Relaxed structures from a DFT study of gaseous GaH2Ph; name: dihydrido(phenyl)gallium

They can include metastable forms and fragments. An ion may have rearranged or come apart. Learned potentials proposed many of the starting structures.

The neutral form of GaH2Ph (6 C, 1 Ga and 7 H atoms, singlet), relaxed in ωB97X-D3(BJ):
14
pbc="F F F"
Ga -1.684 -0.324 -2.106
H -3.222 -0.08 -1.906
H -1.101 -0.75 -3.499
C 0.907 -0.306 -0.734
C 1.776 -0.142 0.346
C 1.272 0.245 1.59
C -0.098 0.464 1.752
C -0.961 0.296 0.667
C -0.477 -0.092 -0.595
H 1.314 -0.608 -1.705
H 2.849 -0.315 0.219
H 1.951 0.376 2.438
H -0.493 0.766 2.727
H -2.033 0.47 0.807

The cation of GaH2Ph (6 C, 1 Ga and 7 H atoms, charge +1, doublet), relaxed in ωB97X-D3(BJ):
14
pbc="F F F"
Ga -1.587 0.25 -2.22
H -3.046 0.573 -1.831
H -0.823 -0.156 -3.5
C 1.037 0.008 -0.756
C 1.66 -0.574 0.333
C 1.021 -0.54 1.594
C -0.251 0.052 1.769
C -0.88 0.636 0.685
C -0.308 0.441 -0.601
H 1.531 0.042 -1.733
H 2.65 -1.026 0.23
H 1.552 -0.928 2.469
H -0.714 0.076 2.759
H -1.842 1.146 0.803

The anion of GaH2Ph (6 C, 1 Ga and 7 H atoms, charge -1, doublet), relaxed in ωB97X-D3(BJ):
14
pbc="F F F"
Ga -1.767 -0.639 -2.091
H -3.147 0.181 -1.95
H -1.038 -0.51 -3.522
C 0.89 -0.383 -0.706
C 1.771 -0.134 0.352
C 1.282 0.299 1.589
C -0.098 0.479 1.743
C -0.964 0.227 0.675
C -0.505 -0.21 -0.586
H 1.3 -0.721 -1.666
H 2.849 -0.278 0.211
H 1.966 0.496 2.422
H -0.5 0.819 2.705
H -2.041 0.376 0.822

The neutral form of GaHPh (6 C, 1 Ga and 6 H atoms, doublet), relaxed in ωB97X-D3(BJ):
13
pbc="F F F"
Ga 0.649 -1.833 2.291
H 1.712 -1.257 3.335
C -0.772 -1.102 -0.215
C -1.094 -0.273 -1.291
C -0.482 0.977 -1.413
C 0.449 1.396 -0.46
C 0.765 0.563 0.616
C 0.161 -0.699 0.755
H -1.258 -2.08 -0.129
H -1.822 -0.601 -2.038
H -0.733 1.629 -2.255
H 0.929 2.375 -0.555
H 1.495 0.904 1.358

The cation of GaHPh (6 C, 1 Ga and 6 H atoms, charge +1, singlet), relaxed in ωB97X-D3(BJ):
13
pbc="F F F"
Ga -1.61 -0.714 2.231
H -2.477 -1.095 3.43
C -0.799 -0.828 -0.498
C -0.006 -0.473 -1.586
C 1.027 0.455 -1.424
C 1.279 1.037 -0.177
C 0.496 0.692 0.921
C -0.547 -0.244 0.761
H -1.605 -1.555 -0.639
H -0.195 -0.921 -2.565
H 1.645 0.73 -2.283
H 2.088 1.762 -0.062
H 0.704 1.154 1.891

The anion of GaHPh (6 C, 1 Ga and 6 H atoms, charge -1, singlet), relaxed in ωB97X-D3(BJ):
13
pbc="F F F"
Ga 0.584 -2.046 2.372
H 1.703 -0.987 3.114
C -0.757 -1.098 -0.202
C -1.084 -0.27 -1.284
C -0.476 0.983 -1.409
C 0.453 1.39 -0.445
C 0.763 0.545 0.629
C 0.171 -0.724 0.789
H -1.244 -2.079 -0.121
H -1.813 -0.601 -2.034
H -0.725 1.639 -2.252
H 0.936 2.371 -0.533
H 1.492 0.878 1.377
